Relaxed structures: P42/mnm RuO2(110) on R-3c Ni3C(10-14)

5 cells of RuO2(110) on 3 of Ni3C(10-14), with [1-11] along [20-2-1]; the film is strained by −2.0% and −4.2% in the plane and +1.2% along its normal. The learned potential PET-MAD placed the film on the substrate, for up to three pairs of terminations. DFT then relaxed up to 6 Å on each side of the interface, with the rest of the substrate held and the rest of the film rigid, and the same atoms of each slab alone.

The interface (30 C, 90 Ni, 80 O and 40 Ru atoms), relaxed in r2SCAN+rVV10:
240
Lattice="0 6.7619 0 -13.644 0 0 0 0 38.4" pbc="T T F"
C -11.315 1.636 6.979
C -6.767 1.636 6.979
C -2.219 1.636 6.979
C -11.425 5.019 6.979
C -6.877 5.019 6.979
C -2.329 5.019 6.979
Ni -10.708 3.353 7.114
Ni -6.16 3.353 7.114
Ni -1.612 3.353 7.114
Ni -12.036 6.735 7.115
Ni -7.488 6.735 7.115
Ni -2.941 6.735 7.115
Ni -9.821 0.936 7.764
Ni -5.273 0.936 7.764
Ni -0.725 0.936 7.764
Ni -12.915 4.316 7.765
Ni -8.367 4.316 7.765
Ni -3.819 4.316 7.765
Ni -12.14 2.004 8.585
Ni -7.592 2.004 8.585
Ni -3.044 2.004 8.585
Ni -10.597 5.387 8.582
Ni -6.049 5.387 8.582
Ni -1.501 5.387 8.582
C -9.095 1.304 9.434
C -4.548 1.304 9.434
C 0 1.304 9.434
C -9.096 4.684 9.433
C -4.548 4.684 9.433
C 0 4.684 9.433
Ni -9.885 2.994 9.463
Ni -5.337 2.994 9.463
Ni -0.789 2.994 9.463
Ni -12.856 6.374 9.467
Ni -8.308 6.374 9.467
Ni -3.76 6.374 9.467
Ni -10.628 0.603 10.237
Ni -6.08 0.603 10.237
Ni -1.532 0.603 10.237
Ni -12.11 3.985 10.236
Ni -7.562 3.985 10.236
Ni -3.014 3.985 10.236
Ni -12.902 1.667 11.108
Ni -8.354 1.667 11.108
Ni -3.806 1.667 11.108
Ni -9.838 5.046 11.108
Ni -5.29 5.046 11.108
Ni -0.742 5.046 11.108
C -11.37 0.966 11.906
C -6.822 0.966 11.906
C -2.274 0.966 11.906
Ni -10.577 2.656 11.906
Ni -6.029 2.656 11.906
Ni -1.481 2.656 11.906
C -11.37 4.347 11.906
C -6.822 4.347 11.906
C -2.274 4.347 11.906
Ni -12.163 6.037 11.906
Ni -7.615 6.037 11.906
Ni -3.067 6.037 11.906
Ni -9.836 0.272 12.714
Ni -5.288 0.272 12.714
Ni -0.741 0.272 12.714
Ni -12.903 3.653 12.714
Ni -8.355 3.653 12.714
Ni -3.808 3.653 12.714
Ni -12.115 1.33 13.577
Ni -7.544 1.327 13.583
Ni -3.013 1.342 13.575
Ni -10.63 4.703 13.58
Ni -6.089 4.695 13.588
Ni -1.535 4.716 13.582
Ni -9.874 2.319 14.341
Ni -0.784 2.316 14.342
Ni -3.763 5.694 14.34
C -13.641 0.627 14.384
C -9.071 0.637 14.389
C -4.527 0.636 14.393
Ni -5.342 2.318 14.407
C -9.087 4.005 14.381
C -4.56 4.009 14.409
C -0.024 4.013 14.401
Ni -12.868 5.693 14.351
Ni -8.305 5.698 14.353
Ni -10.645 6.727 15.118
Ni -12.136 3.311 15.179
Ni -7.588 3.296 15.238
Ni -2.997 3.344 15.18
Ni -6.049 6.694 15.194
Ni -1.513 6.685 15.198
Ni -8.292 0.995 16.037
Ni -3.728 1.032 16.024
Ni -9.86 4.389 16.021
Ni -12.908 0.965 16.067
Ni -0.757 4.35 16.096
Ni -5.364 4.354 16.061
Ni -1.445 1.934 16.711
Ni -10.533 2.008 16.735
Ni -7.651 5.34 16.734
Ni -12.175 5.387 16.75
Ni -3.032 5.381 16.696
C -11.325 0.317 16.828
C -11.381 3.685 16.843
C -6.733 0.224 16.899
C -2.158 0.252 16.944
Ni -6.036 1.982 16.867
C -2.327 3.662 16.937
C -6.913 3.624 16.984
Ni -9.837 6.336 17.525
Ni -3.935 3.133 17.622
Ni -5.107 6.398 17.604
Ni -12.816 2.907 17.694
Ni -8.476 3.085 17.803
Ni -0.698 6.325 17.84
Ni -7.782 0.367 18.371
Ni -3.06 1.024 18.373
Ni -10.694 4.327 18.437
Ni -12.03 0.657 18.453
Ni -1.536 3.358 18.549
Ni -6.132 4.357 18.457
O -4.012 6.468 19.24
O -1.167 5.127 19.288
O -9.272 2.437 19.358
O -12.169 3.641 19.387
O -6.543 1.171 19.489
O -8.835 6.642 20.067
O -11.636 1.239 20.19
O -0.747 2.645 20.245
O -6.157 5.251 20.155
O -3.485 3.97 20.423
Ru -10.761 6.273 20.487
Ru -13.546 0.88 20.576
Ru -2.635 2.247 20.59
Ru -10.773 2.899 20.624
Ru -2.636 5.629 20.608
Ru -5.339 0.189 20.664
O -1.766 0.525 20.712
Ru -8.055 1.576 20.69
Ru -5.338 3.525 20.685
Ru -13.509 4.328 20.662
O -9.921 4.577 20.748
Ru -8.042 4.921 20.674
O -4.5 1.842 20.837
O -12.644 5.946 20.766
O -7.233 3.213 20.922
O -6.738 0.782 21.912
O -9.475 2.18 21.894
O -12.173 3.529 21.866
O -1.281 4.94 21.861
O -3.989 6.233 21.892
O -13.415 1.076 22.516
O -2.517 2.412 22.549
O -10.689 6.506 22.483
O -5.251 3.79 22.591
O -7.967 5.154 22.556
O -2.009 0.063 23.749
O -4.741 1.412 23.741
O -7.472 2.763 23.746
O -10.198 4.121 23.737
O -12.927 5.469 23.725
Ru -12.074 0.365 23.77
Ru -6.629 1.032 23.819
Ru -1.161 1.72 23.793
Ru -9.363 2.387 23.814
Ru -3.886 3.074 23.814
O -0.328 3.372 23.846
Ru -12.087 3.738 23.801
Ru -6.627 4.431 23.822
Ru -1.174 5.094 23.799
Ru -9.363 5.789 23.789
Ru -3.895 6.445 23.805
O -8.515 0.669 23.878
O -11.246 2.018 23.868
O -3.051 4.723 23.87
O -5.779 6.076 23.882
O -13.449 1.037 25.067
O -2.534 2.389 25.067
O -5.263 3.741 25.067
O -7.992 5.094 25.067
O -10.72 6.446 25.067
O -6.628 1.035 25.744
O -9.357 2.388 25.744
O -12.085 3.74 25.744
O -1.17 5.093 25.744
O -3.899 6.445 25.744
O -8.836 0.051 27.012
Ru -5.263 0.361 26.983
O -1.687 0.669 27.008
Ru -13.448 1.036 27.033
O -11.565 1.404 27.012
Ru -7.992 1.713 26.983
O -4.416 2.021 27.008
Ru -2.533 2.389 27.033
O -0.65 2.756 27.012
Ru -10.72 3.065 26.983
O -7.145 3.374 27.008
Ru -5.262 3.741 27.033
O -3.379 4.109 27.012
Ru -13.449 4.418 26.983
O -9.874 4.726 27.008
Ru -7.991 5.094 27.033
O -6.107 5.461 27.012
Ru -2.534 5.77 26.983
O -12.602 6.078 27.008
Ru -10.719 6.446 27.033
O -6.626 1.041 28.216
O -9.355 2.393 28.216
O -12.084 3.746 28.216
O -1.169 5.098 28.216
O -3.897 6.45 28.216
O -13.451 1.032 28.982
O -2.536 2.384 28.982
O -5.265 3.736 28.982
O -7.994 5.089 28.982
O -10.723 6.441 28.982
Ru -6.625 1.033 30.095
Ru -9.354 2.385 30.095
Ru -12.083 3.738 30.095
Ru -1.168 5.09 30.095
Ru -3.896 6.442 30.095
O -2.014 0.043 30.25
O -8.507 0.671 30.239
O -4.743 1.396 30.25
O -11.236 2.024 30.239
O -7.472 2.748 30.25
O -0.32 3.376 30.239
O -10.201 4.101 30.25
O -3.049 4.729 30.239
O -12.93 5.453 30.25
O -5.778 6.081 30.239
Ru -12.088 0.361 30.295
Ru -1.173 1.713 30.295
Ru -3.902 3.065 30.295
Ru -6.631 4.418 30.295
Ru -9.36 5.77 30.295
O -13.453 1.04 31.434
O -2.537 2.392 31.434
O -5.266 3.744 31.434
O -7.995 5.097 31.434
O -10.724 6.449 31.434

The strained slab of P42/mnm RuO2(110) alone (80 O and 40 Ru atoms), relaxed in r2SCAN+rVV10:
120
Lattice="0 6.7619 0 -13.644 0 0 0 0 25.6" pbc="T T F"
O -6.628 1.024 6.755
O -9.357 2.377 6.755
O -12.086 3.729 6.755
O -1.171 5.081 6.755
O -3.899 6.434 6.755
Ru -5.26 0.357 7.875
Ru -7.988 1.709 7.875
Ru -10.717 3.062 7.875
Ru -13.446 4.414 7.875
Ru -2.531 5.766 7.875
O -8.837 0.039 7.982
O -1.68 0.674 7.966
O -11.566 1.392 7.982
O -4.409 2.026 7.966
O -0.651 2.744 7.982
O -7.138 3.379 7.966
O -3.38 4.096 7.982
O -9.866 4.731 7.966
O -6.108 5.449 7.982
O -12.595 6.083 7.966
Ru -13.445 1.033 8.132
Ru -2.53 2.385 8.132
Ru -5.258 3.738 8.132
Ru -7.987 5.09 8.132
Ru -10.716 6.442 8.132
O -6.623 1.035 9.215
O -9.352 2.387 9.215
O -12.081 3.739 9.215
O -1.165 5.092 9.215
O -3.894 6.444 9.215
O -13.449 1.026 9.996
O -2.534 2.378 9.996
O -5.263 3.73 9.996
O -7.992 5.083 9.996
O -10.72 6.435 9.996
O -2.013 0.045 11.182
Ru -12.084 0.351 11.239
O -8.511 0.658 11.178
Ru -6.626 1.028 11.151
O -4.741 1.397 11.182
Ru -1.169 1.703 11.239
O -11.24 2.01 11.178
Ru -9.355 2.38 11.151
O -7.47 2.75 11.182
Ru -3.898 3.056 11.239
O -0.325 3.363 11.178
Ru -12.084 3.732 11.151
O -10.199 4.102 11.182
Ru -6.627 4.408 11.239
O -3.054 4.715 11.178
Ru -1.169 5.085 11.151
O -12.928 5.454 11.182
Ru -9.355 5.761 11.239
O -5.783 6.067 11.178
Ru -3.898 6.437 11.151
O -13.448 1.029 12.463
O -2.533 2.381 12.463
O -5.261 3.733 12.463
O -7.99 5.086 12.463
O -10.719 6.438 12.463
O -6.627 1.027 13.14
O -9.355 2.38 13.14
O -12.084 3.732 13.14
O -1.169 5.085 13.14
O -3.898 6.437 13.14
O -8.835 0.043 14.409
Ru -5.261 0.353 14.379
O -1.686 0.661 14.404
Ru -13.447 1.028 14.43
O -11.564 1.396 14.409
Ru -7.99 1.705 14.379
O -4.415 2.013 14.404
Ru -2.532 2.381 14.43
O -0.648 2.748 14.409
Ru -10.719 3.057 14.379
O -7.144 3.366 14.404
Ru -5.261 3.733 14.43
O -3.377 4.101 14.409
Ru -13.448 4.41 14.379
O -9.872 4.718 14.404
Ru -7.989 5.086 14.43
O -6.106 5.453 14.409
Ru -2.533 5.762 14.379
O -12.601 6.07 14.404
Ru -10.718 6.438 14.43
O -6.625 1.033 15.613
O -9.354 2.385 15.613
O -12.082 3.738 15.613
O -1.167 5.09 15.613
O -3.896 6.442 15.613
O -13.45 1.024 16.379
O -2.535 2.376 16.379
O -5.264 3.728 16.379
O -7.992 5.081 16.379
O -10.721 6.433 16.379
Ru -6.624 1.025 17.492
Ru -9.353 2.377 17.492
Ru -12.082 3.73 17.492
Ru -1.166 5.082 17.492
Ru -3.895 6.434 17.492
O -2.013 0.035 17.646
O -8.505 0.663 17.636
O -4.742 1.388 17.646
O -11.234 2.016 17.636
O -7.471 2.74 17.646
O -0.319 3.368 17.636
O -10.199 4.093 17.646
O -3.048 4.721 17.636
O -12.928 5.445 17.646
O -5.777 6.073 17.636
Ru -12.087 0.353 17.692
Ru -1.172 1.705 17.692
Ru -3.901 3.057 17.692
Ru -6.63 4.41 17.692
Ru -9.358 5.762 17.692
O -13.451 1.032 18.831
O -2.536 2.384 18.831
O -5.265 3.736 18.831
O -7.994 5.089 18.831
O -10.723 6.441 18.831

The interface (30 C, 90 Ni, 80 O and 40 Ru atoms), relaxed in r2SCAN+rVV10:
240
Lattice="0 6.7619 0 -13.644 0 0 0 0 38.4" pbc="T T F"
Ni -12.059 2.009 7.013
Ni -7.511 2.009 7.013
Ni -2.963 2.009 7.013
Ni -10.677 5.391 7.012
Ni -6.129 5.391 7.012
Ni -1.581 5.391 7.012
C -13.64 1.337 7.489
C -9.092 1.337 7.489
C -4.544 1.337 7.489
C -9.099 4.717 7.491
C -4.551 4.717 7.491
C -0.003 4.717 7.491
Ni -9.841 3.026 7.622
Ni -5.293 3.026 7.622
Ni -0.745 3.026 7.622
Ni -12.899 6.407 7.62
Ni -8.351 6.407 7.62
Ni -3.803 6.407 7.62
Ni -10.592 0.65 8.34
Ni -6.044 0.65 8.34
Ni -1.496 0.65 8.34
Ni -12.144 4.032 8.34
Ni -7.596 4.032 8.34
Ni -3.048 4.032 8.34
Ni -12.938 1.657 9.265
Ni -8.39 1.657 9.265
Ni -3.842 1.657 9.265
Ni -9.8 5.037 9.267
Ni -5.252 5.037 9.267
Ni -0.704 5.037 9.267
C -11.373 0.989 10.023
C -6.825 0.989 10.023
C -2.277 0.989 10.023
Ni -10.6 2.677 10.046
Ni -6.052 2.677 10.046
Ni -1.504 2.677 10.046
C -11.366 4.371 10.023
C -6.818 4.371 10.023
C -2.27 4.371 10.023
Ni -12.142 6.058 10.044
Ni -7.594 6.058 10.044
Ni -3.046 6.058 10.044
Ni -9.846 0.284 10.839
Ni -5.298 0.284 10.839
Ni -0.75 0.284 10.839
Ni -12.893 3.665 10.839
Ni -8.345 3.665 10.839
Ni -3.797 3.665 10.839
Ni -12.111 1.338 11.702
Ni -7.562 1.338 11.702
Ni -3.014 1.338 11.702
Ni -10.629 4.719 11.702
Ni -6.081 4.719 11.702
Ni -1.534 4.719 11.702
C -9.096 0.644 12.51
C -4.548 0.644 12.51
C 0 0.644 12.51
Ni -9.889 2.334 12.51
Ni -5.341 2.334 12.51
Ni -0.793 2.334 12.51
C -9.096 4.025 12.51
C -4.548 4.025 12.51
C 0 4.025 12.51
Ni -12.851 5.715 12.51
Ni -8.303 5.715 12.51
Ni -3.755 5.715 12.51
Ni -12.105 3.346 13.313
Ni -3.02 3.326 13.337
Ni -7.542 3.354 13.317
Ni -10.629 6.705 13.314
Ni -6.104 6.733 13.293
Ni -1.531 6.687 13.293
Ni -12.907 1.002 14.173
Ni -8.378 1.031 14.178
Ni -3.8 1.009 14.16
Ni -9.844 4.415 14.175
Ni -5.258 4.378 14.181
Ni -0.763 4.355 14.184
Ni -10.608 2.003 14.947
C -11.376 0.302 14.988
C -2.285 0.273 14.961
C -6.868 0.354 14.971
Ni -1.505 1.965 14.971
C -11.354 3.707 15.005
C -6.764 3.725 15.026
C -2.278 3.659 15.039
Ni -3.062 5.339 15.009
Ni -12.165 5.378 15.018
Ni -7.59 5.395 14.99
Ni -6.018 2.018 15.066
Ni -5.29 6.376 15.642
Ni -12.917 3.013 15.73
Ni -8.355 3.038 15.668
Ni -0.736 6.343 15.714
Ni -9.841 6.42 15.82
Ni -3.789 2.956 15.878
Ni -3.153 0.594 16.588
Ni -12.16 0.651 16.655
Ni -7.605 0.68 16.669
Ni -1.531 3.96 16.732
Ni -10.587 4.145 16.668
Ni -5.88 4.119 16.695
Ni -9.818 1.741 17.286
C -9.036 3.439 17.322
C -4.544 6.358 17.265
C -0.04 0.001 17.387
C -13.563 3.288 17.426
Ni -8.306 5.136 17.443
C -9.121 0.026 17.549
Ni -5.267 1.52 17.537
Ni -0.747 1.697 17.465
C -4.512 3.216 17.6
Ni -12.961 5.045 17.599
Ni -7.479 2.815 17.976
Ni -3.766 4.848 18.047
Ni -1.64 6.226 17.979
Ni -11.994 2.607 18.112
Ni -6.108 6.067 18.186
Ni -2.978 2.447 18.279
Ni -10.686 6.285 18.281
O -5.495 0.741 19.319
O -2.792 5.987 19.349
O -10.945 3.346 19.425
O -13.499 4.871 19.434
O -8.111 2.155 19.511
O -3.104 1.846 20.077
O -11.286 5.935 20.067
O -0.384 0.53 20.435
O -5.847 3.218 20.422
O -8.591 4.574 20.399
Ru -4.003 0.194 20.614
Ru -12.141 0.899 20.624
Ru -1.227 2.245 20.647
Ru -3.958 3.574 20.624
Ru -6.697 4.937 20.566
Ru -1.243 5.619 20.631
Ru -6.701 1.552 20.669
Ru -9.454 2.928 20.675
O -2.067 3.952 20.746
Ru -12.152 4.269 20.659
Ru -9.43 6.294 20.676
O -10.262 1.25 20.795
O -4.818 5.288 20.788
O -7.564 6.656 20.759
O -13.004 2.611 20.853
O -5.295 0.933 21.894
O -8.05 2.303 21.908
O -10.772 3.657 21.924
O -13.493 5.036 21.892
O -2.599 6.35 21.857
O -6.774 4.807 22.55
O -12.233 0.725 22.552
O -1.329 2.088 22.561
O -4.043 3.437 22.552
O -9.504 6.147 22.574
Ru -10.854 0.097 23.821
O -7.278 0.405 23.764
Ru -5.387 0.779 23.823
Ru -13.584 1.443 23.812
O -10.008 1.758 23.775
Ru -8.12 2.133 23.827
Ru -2.67 2.801 23.818
O -12.741 3.109 23.761
Ru -10.851 3.488 23.833
Ru -5.397 4.153 23.803
O -1.823 4.462 23.755
Ru -13.58 4.841 23.818
Ru -8.12 5.501 23.813
O -4.55 5.811 23.762
Ru -2.664 6.191 23.805
O -3.505 1.149 23.869
O -6.233 2.501 23.867
O -8.966 3.854 23.883
O -11.696 5.209 23.879
O -0.783 6.559 23.866
O -12.213 0.781 25.081
O -1.298 2.133 25.081
O -4.027 3.486 25.081
O -6.756 4.838 25.081
O -9.484 6.191 25.081
O -5.392 0.78 25.758
O -8.121 2.132 25.758
O -10.85 3.485 25.758
O -13.578 4.837 25.758
O -2.663 6.189 25.758
Ru -4.027 0.105 26.997
O -0.451 0.413 27.022
Ru -12.212 0.781 27.047
O -10.329 1.148 27.026
Ru -6.756 1.458 26.997
O -3.18 1.766 27.022
Ru -1.297 2.133 27.047
O -13.058 2.501 27.026
Ru -9.484 2.81 26.997
O -5.909 3.118 27.022
Ru -4.026 3.486 27.047
O -2.143 3.853 27.026
Ru -12.213 4.162 26.997
O -8.638 4.47 27.022
Ru -6.755 4.838 27.047
O -4.871 5.205 27.026
Ru -1.298 5.515 26.997
O -11.366 5.823 27.022
Ru -9.483 6.19 27.047
O -7.6 6.558 27.026
O -5.39 0.785 28.231
O -8.119 2.138 28.231
O -10.848 3.49 28.231
O -13.577 4.842 28.231
O -2.662 6.195 28.231
O -12.215 0.776 28.996
O -1.3 2.128 28.996
O -4.029 3.481 28.996
O -6.758 4.833 28.996
O -9.486 6.186 28.996
Ru -5.389 0.777 30.109
Ru -8.118 2.13 30.109
Ru -10.847 3.482 30.109
Ru -13.576 4.834 30.109
Ru -2.66 6.187 30.109
Ru -10.852 0.105 30.309
O -7.271 0.416 30.254
O -3.507 1.14 30.264
Ru -13.581 1.458 30.309
O -9.999 1.768 30.254
O -6.236 2.493 30.264
Ru -2.666 2.81 30.309
O -12.728 3.121 30.254
O -8.965 3.845 30.264
Ru -5.395 4.162 30.309
O -1.813 4.473 30.254
O -11.694 5.197 30.264
Ru -8.124 5.515 30.309
O -4.542 5.825 30.254
O -0.778 6.55 30.264
O -12.217 0.784 31.448
O -1.301 2.136 31.448
O -4.03 3.489 31.448
O -6.759 4.841 31.448
O -9.488 6.194 31.448

The interface (30 C, 90 Ni, 80 O and 40 Ru atoms), relaxed in r2SCAN+rVV10:
240
Lattice="0 6.7619 0 -13.644 0 0 0 0 38.4" pbc="T T F"
Ni -10.165 0.908 6.943
Ni -5.617 0.908 6.943
Ni -1.069 0.908 6.943
Ni -12.573 4.288 6.942
Ni -8.025 4.288 6.942
Ni -3.477 4.288 6.942
Ni -12.119 2.062 7.662
Ni -7.571 2.062 7.662
Ni -3.023 2.062 7.662
Ni -10.619 5.443 7.661
Ni -6.071 5.443 7.661
Ni -1.523 5.443 7.661
C -13.637 1.329 8.306
C -9.089 1.329 8.306
C -4.541 1.329 8.306
C -9.101 4.71 8.305
C -4.553 4.71 8.305
C -0.004 4.71 8.305
Ni -9.92 3.028 8.377
Ni -5.372 3.028 8.377
Ni -0.824 3.028 8.377
Ni -12.819 6.408 8.376
Ni -8.271 6.408 8.376
Ni -3.723 6.408 8.376
Ni -10.614 0.623 9.257
Ni -6.066 0.623 9.257
Ni -1.518 0.623 9.257
Ni -12.124 4.005 9.256
Ni -7.576 4.005 9.256
Ni -3.028 4.005 9.256
Ni -12.929 1.656 10.063
Ni -8.381 1.656 10.063
Ni -3.833 1.656 10.063
Ni -9.811 5.036 10.062
Ni -5.263 5.036 10.062
Ni -0.715 5.036 10.062
C -11.387 0.989 10.883
C -6.84 0.989 10.883
C -2.292 0.989 10.883
Ni -10.581 2.671 10.894
Ni -6.032 2.671 10.894
Ni -1.485 2.671 10.894
C -11.352 4.371 10.883
C -6.804 4.371 10.883
C -2.256 4.371 10.883
Ni -12.161 6.052 10.894
Ni -7.613 6.052 10.894
Ni -3.065 6.052 10.894
Ni -9.849 0.28 11.695
Ni -5.301 0.28 11.695
Ni -0.753 0.28 11.695
Ni -12.89 3.661 11.695
Ni -8.342 3.661 11.695
Ni -3.794 3.661 11.695
Ni -12.111 1.338 12.553
Ni -7.562 1.338 12.553
Ni -3.014 1.338 12.553
Ni -10.629 4.719 12.553
Ni -6.081 4.719 12.553
Ni -1.534 4.719 12.553
C -9.096 0.644 13.361
C -4.548 0.644 13.361
C 0 0.644 13.361
Ni -9.889 2.334 13.361
Ni -5.341 2.334 13.361
Ni -0.793 2.334 13.361
C -9.096 4.025 13.361
C -4.548 4.025 13.361
C 0 4.025 13.361
Ni -12.851 5.715 13.361
Ni -8.303 5.715 13.361
Ni -3.755 5.715 13.361
Ni -10.623 6.664 14.117
Ni -6.107 6.733 14.13
Ni -12.107 3.322 14.162
Ni -7.561 3.332 14.161
Ni -3.007 3.37 14.187
Ni -1.514 6.753 14.214
Ni -12.855 0.948 15.002
Ni -8.367 1.014 15.049
Ni -9.844 4.32 15.025
Ni -5.317 4.423 15.025
Ni -3.684 1.109 15.056
Ni -0.786 4.423 15.073
Ni -7.676 5.366 15.729
C -11.375 0.206 15.806
Ni -10.552 1.902 15.752
Ni -6.074 1.967 15.78
C -6.813 3.696 15.836
Ni -12.181 5.269 15.793
Ni -3.072 5.519 15.784
C -6.903 0.255 15.854
C -2.125 0.376 15.924
C -11.282 3.628 15.886
C -2.419 3.819 15.869
Ni -1.47 2.186 16.032
Ni -9.816 6.224 16.484
Ni -5.224 6.486 16.48
Ni -12.696 2.71 16.574
Ni -8.342 3.005 16.607
C -4.52 1.387 16.788
Ni -3.937 3.152 16.797
Ni -0.586 6.672 16.777
C -0.482 3.294 17.37
Ni -6.333 4.387 17.5
Ni -2.996 0.637 17.573
Ni -1.898 4.332 17.633
Ni -11.771 0.192 17.657
Ni -7.264 0.167 17.674
Ni -10.851 3.998 17.727
Ni -9.504 1.234 17.836
Ni -13.264 4.926 18.014
Ni -4.105 5.217 18.115
Ni -5.492 1.977 18.232
Ni -8.652 4.972 18.177
C -9.134 3.183 18.272
Ni -0.676 1.832 18.399
C -10.102 6.251 18.446
C -13.405 0.138 18.481
C -4.916 3.676 18.463
O -6.501 0.844 19.314
O -9.148 2.373 19.338
O -1.039 4.837 19.341
O -3.563 6.475 19.303
O -11.739 3.586 19.392
O -0.434 2.489 20.182
Ru -13.217 0.711 20.338
O -11.315 1.174 20.431
Ru -5.036 3.554 20.448
Ru -10.454 6.202 20.416
O -5.925 5.3 20.502
O -6.949 3.205 20.576
O -3.135 3.918 20.567
Ru -13.262 4.167 20.627
Ru -5.046 0.174 20.651
O -1.47 0.464 20.732
Ru -7.779 1.552 20.744
O -4.172 1.827 20.689
Ru -2.301 2.197 20.74
Ru -7.791 4.921 20.651
Ru -2.313 5.591 20.671
O -12.325 5.783 20.671
O -8.587 6.657 20.657
Ru -10.559 2.835 20.768
O -9.671 4.47 20.797
O -6.417 0.825 21.906
O -11.959 3.459 21.921
O -0.961 4.823 21.888
O -3.694 6.258 21.895
O -9.164 2.169 21.975
O -13.179 0.904 22.526
O -5.03 3.595 22.548
O -2.278 2.247 22.623
O -7.75 4.942 22.607
O -10.475 6.304 22.564
Ru -11.85 0.196 23.783
Ru -6.391 0.879 23.845
O -4.505 1.258 23.818
Ru -0.906 1.535 23.821
O -7.234 2.606 23.828
Ru -3.674 2.923 23.829
O -9.974 3.959 23.827
Ru -6.38 4.256 23.819
O -2.825 4.569 23.844
Ru -0.936 4.929 23.834
O -12.692 5.307 23.806
Ru -9.134 5.619 23.826
Ru -3.666 6.292 23.833
O -1.776 6.657 23.802
O -8.276 0.503 23.871
O -11.009 1.848 23.875
Ru -9.123 2.231 23.872
O -0.101 3.205 23.872
Ru -11.861 3.572 23.854
O -5.55 5.915 23.85
O -13.213 0.875 25.099
O -2.297 2.228 25.099
O -5.026 3.58 25.099
O -7.755 4.933 25.099
O -10.484 6.285 25.099
O -6.391 0.874 25.776
O -9.12 2.227 25.776
O -11.849 3.579 25.776
O -0.934 4.931 25.776
O -3.663 6.284 25.776
Ru -5.026 0.2 27.014
O -1.451 0.508 27.039
O -11.329 1.243 27.044
Ru -7.755 1.552 27.014
O -4.179 1.86 27.039
O -0.413 2.595 27.044
Ru -10.484 2.904 27.014
O -6.908 3.212 27.039
O -3.142 3.947 27.044
Ru -13.213 4.257 27.014
O -9.637 4.565 27.039
O -5.871 5.3 27.044
Ru -2.298 5.609 27.014
O -12.366 5.917 27.039
O -8.6 6.652 27.044
Ru -13.212 0.875 27.065
Ru -2.296 2.228 27.065
Ru -5.025 3.58 27.065
Ru -7.754 4.933 27.065
Ru -10.483 6.285 27.065
O -6.39 0.88 28.248
O -9.119 2.232 28.248
O -11.847 3.584 28.248
O -0.932 4.937 28.248
O -3.661 6.289 28.248
O -13.215 0.87 29.014
O -2.3 2.223 29.014
O -5.028 3.575 29.014
O -7.757 4.928 29.014
O -10.486 6.28 29.014
Ru -6.389 0.872 30.127
Ru -9.118 2.224 30.127
Ru -11.846 3.577 30.127
Ru -0.931 4.929 30.127
Ru -3.66 6.281 30.127
Ru -11.852 0.2 30.327
O -8.27 0.51 30.271
O -4.507 1.235 30.282
Ru -0.937 1.552 30.327
O -10.999 1.863 30.271
O -7.236 2.587 30.282
Ru -3.666 2.904 30.327
O -0.084 3.215 30.271
O -9.964 3.939 30.282
Ru -6.394 4.257 30.327
O -2.813 4.567 30.271
O -12.693 5.292 30.282
Ru -9.123 5.609 30.327
O -5.541 5.92 30.271
O -1.778 6.644 30.282
O -13.216 0.878 31.466
O -2.301 2.231 31.466
O -5.03 3.583 31.466
O -7.758 4.936 31.466
O -10.487 6.288 31.466
